Relaxed structures from a DFT study of the ligand transfer O* + Hacac → O-H* + acac*, which hands acac to a top Y atom (originally bonded to 5 O) on bare bixbyite Y2O3(111)

They can include metastable forms and reference structures, such as a clean host or a free molecule. Learned potentials proposed many of the starting structures, and made any amorphous part.

A slab (C5H8O74Y48), relaxed in r2SCAN+rVV10 with the first 40 atoms held:
135
Lattice="14.9658 0 0 -7.4829 12.9608 0 0 0 27.5" pbc="T T F"
O -0.028 6.558 6
O -1.793 9.699 6
O 1.81 9.658 6
O 3.585 6.307 6.317
O -3.818 6.697 6.316
O 0.222 12.912 6.317
O 9.199 3.11 6.449
O 7.665 6.412 6.45
O 10.955 0.029 6.457
O 5.573 3.434 6.451
O 2.027 3.454 6.459
O 9.457 9.473 6.458
Y -0.003 8.639 6.75
Y 7.278 2.026 6.811
Y 9.565 5.29 6.811
Y 5.596 5.64 6.811
Y -1.866 5.791 6.893
Y 3.394 8.45 6.894
Y -1.538 11.675 6.894
Y 11.103 2.109 7.04
Y 3.754 2.286 7.041
Y 1.62 5.534 7.039
Y 7.582 8.562 7.041
Y -3.504 8.785 7.039
Y 1.873 11.597 7.039
Y 0.318 2.337 7.259
Y -5.621 11.512 7.259
Y 5.294 12.068 7.259
O 1.976 0.774 7.368
O 13.301 1.325 7.368
O 7.161 10.857 7.368
O 5.379 0.816 7.641
O 11.563 4.25 7.64
O 5.496 7.889 7.642
O -0.355 4.382 7.806
O 3.86 10.463 7.805
O -3.515 11.071 7.805
O -1.696 7.598 8.076
O 1.743 7.694 8.076
O -0.058 10.624 8.076
O 7.555 2.281 8.977
O 5.683 5.276 8.979
O 9.212 5.402 8.978
O 10.995 1.898 9.214
O 3.627 2.485 9.216
O 7.818 8.574 9.216
O 0.29 2.111 9.438
O 2.006 5.125 9.361
O -4.048 8.651 9.356
O -5.802 11.647 9.437
O 2.031 12.139 9.356
O 5.506 12.159 9.437
Y 2.135 0.876 9.828
Y 5.577 1.346 9.809
Y 13.134 1.412 9.829
Y 11.01 4.16 9.808
Y 5.835 7.452 9.823
Y 7.171 10.666 9.832
Y 0.001 4.322 10.014
Y 7.478 4.322 10.016
Y -3.744 10.793 10.01
Y 3.739 10.802 10.015
Y 9.107 1.182 10.225
Y 3.952 4.487 10.241
Y 1.838 7.225 10.211
Y 9.379 7.298 10.225
Y -2.14 7.757 10.199
Y 0.307 10.929 10.197
O -0.3 6.521 10.592
O 1.974 9.451 10.587
O -1.686 9.944 10.598
O -2.013 3.509 10.678
O 5.445 9.47 10.678
O -3.44 12.938 10.669
O 7.137 0.063 10.822
O 11.336 6.15 10.825
O 3.956 6.732 10.842
O 5.768 3.237 11.059
O 9.281 3.363 11.059
O 7.411 6.358 11.053
O 13.216 0.944 11.958
O 1.677 1.023 11.954
O 7.541 10.974 11.961
O 0.346 4.253 12.234
O -3.976 10.523 12.227
O 3.62 11.143 12.224
O 9.458 0.748 12.397
O 3.407 4.359 12.393
O 9.585 7.822 12.398
O 1.634 7.339 12.643
O -1.986 7.86 12.678
O 0.31 10.743 12.669
Y -0.323 6.302 12.772
Y 2.184 9.532 12.766
Y -1.866 10.081 12.775
Y 7.373 0.071 12.991
Y -1.631 3.098 12.982
Y 11.204 6.346 12.994
Y 5.6 9.998 12.991
Y -3.992 12.79 12.96
Y 11.564 0.186 13.137
Y 1.864 2.849 13.128
Y 3.816 6.512 13.089
Y 9.013 9.918 13.144
Y 9.359 2.995 13.225
Y 5.405 3.351 13.236
Y 7.678 6.611 13.221
Y 7.478 12.958 13.276
O 7.295 2.213 13.607
O -2.03 5.176 13.6
O 9.385 5.202 13.591
O 5.772 5.53 13.58
O 4.002 8.62 13.566
O -1.988 12.119 13.599
O 3.816 1.901 13.687
O 11.373 2.331 13.721
O 7.257 8.689 13.725
O 0.014 2.079 14.049
O 5.665 11.942 14.037
O -5.694 11.901 14.052
H -0.056 4.982 15.272
O 3.052 5.725 15.273
H 0.744 6.616 15.334
H 4.298 4.715 15.564
C 2.081 4.993 15.635
C 0.716 5.603 15.743
O 4.606 3.783 15.792
C 3.524 3.059 16.038
C 2.257 3.628 15.961
H 4.664 1.278 16.098
H 1.396 3.023 16.215
H 2.92 1.051 16.371
C 3.774 1.699 16.559
H 0.432 5.679 16.796
H 3.931 1.773 17.641

A slab (C5H8O74Y48), relaxed in r2SCAN+rVV10 with the first 40 atoms held:
135
Lattice="14.9658 0 0 -7.4829 12.9608 0 0 0 27.5" pbc="T T F"
O -0.028 6.558 6
O -1.793 9.699 6
O 1.81 9.658 6
O 3.585 6.307 6.317
O -3.818 6.697 6.316
O 0.222 12.912 6.317
O 9.199 3.11 6.449
O 7.665 6.412 6.45
O 10.955 0.029 6.457
O 5.573 3.434 6.451
O 2.027 3.454 6.459
O 9.457 9.473 6.458
Y -0.003 8.639 6.75
Y 7.278 2.026 6.811
Y 9.565 5.29 6.811
Y 5.596 5.64 6.811
Y -1.866 5.791 6.893
Y 3.394 8.45 6.894
Y -1.538 11.675 6.894
Y 11.103 2.109 7.04
Y 3.754 2.286 7.041
Y 1.62 5.534 7.039
Y 7.582 8.562 7.041
Y -3.504 8.785 7.039
Y 1.873 11.597 7.039
Y 0.318 2.337 7.259
Y -5.621 11.512 7.259
Y 5.294 12.068 7.259
O 1.976 0.774 7.368
O 13.301 1.325 7.368
O 7.161 10.857 7.368
O 5.379 0.816 7.641
O 11.563 4.25 7.64
O 5.496 7.889 7.642
O -0.355 4.382 7.806
O 3.86 10.463 7.805
O -3.515 11.071 7.805
O -1.696 7.598 8.076
O 1.743 7.694 8.076
O -0.058 10.624 8.076
O 7.549 2.284 8.979
O 5.675 5.277 8.979
O 9.206 5.403 8.977
O 10.994 1.899 9.215
O 3.626 2.484 9.216
O 7.818 8.574 9.215
O 0.29 2.114 9.438
O 2.008 5.131 9.356
O -4.051 8.651 9.356
O -5.807 11.651 9.437
O 2.035 12.137 9.361
O 5.504 12.157 9.438
Y 2.137 0.878 9.832
Y 5.588 1.327 9.822
Y 13.133 1.412 9.828
Y 11.005 4.157 9.808
Y 5.851 7.455 9.809
Y 7.169 10.669 9.83
Y 0.002 4.322 10.01
Y 7.478 4.316 10.016
Y -3.748 10.798 10.014
Y 3.733 10.8 10.014
Y 9.098 1.18 10.24
Y 3.949 4.474 10.225
Y 1.828 7.229 10.199
Y 9.382 7.296 10.225
Y -2.142 7.762 10.197
Y 0.3 10.94 10.211
O -0.293 6.529 10.598
O 1.98 9.441 10.592
O -1.695 9.946 10.587
O -2.008 3.513 10.669
O 5.444 9.464 10.679
O -3.447 12.942 10.677
O 7.151 0.061 10.841
O 11.336 6.15 10.821
O 3.966 6.743 10.825
O 5.748 3.239 11.053
O 9.273 3.377 11.059
O 7.406 6.356 11.059
O 13.236 0.942 11.954
O 1.685 1.044 11.962
O 7.534 10.974 11.959
O 0.351 4.256 12.228
O -3.984 10.524 12.224
O 3.621 11.134 12.234
O 9.482 0.772 12.392
O 3.393 4.391 12.398
O 9.583 7.817 12.397
O 0.304 10.707 12.642
O 1.662 7.312 12.678
O -1.983 7.858 12.67
Y -0.321 6.305 12.776
Y 2.18 9.53 12.772
Y -1.87 10.086 12.766
Y -1.604 3.109 12.96
Y 11.211 6.35 12.991
Y 3.862 6.53 12.994
Y 5.609 9.999 12.982
Y -3.982 12.812 12.991
Y 7.413 0.048 13.089
Y 11.561 0.19 13.126
Y 1.864 2.847 13.145
Y 9.017 9.922 13.137
Y 9.355 3.005 13.236
Y 5.396 3.344 13.22
Y 7.687 6.608 13.225
Y 7.482 12.959 13.277
O 7.285 2.233 13.58
O -2.025 5.18 13.598
O 9.396 5.211 13.607
O 5.762 5.527 13.591
O 4.009 8.615 13.6
O -1.989 12.118 13.565
O 3.806 1.941 13.725
O 11.405 2.354 13.688
O 7.254 8.684 13.72
O -5.698 11.897 14.037
O 5.669 11.933 14.049
O 0.017 2.08 14.053
H 1.377 10.292 15.349
H 3.19 10.421 15.256
O 0.996 12.737 15.272
H 8.729 1.361 15.563
C 2.116 12.264 15.634
C 2.273 10.777 15.742
O 9.381 2.095 15.792
C 10.691 0.14 15.96
C 10.55 1.521 16.035
H 11.512 3.405 16.11
H 4.164 12.658 16.213
H 12.591 2.011 16.355
C 11.602 2.418 16.557
H 2.372 10.495 16.794
H 11.469 2.502 17.642
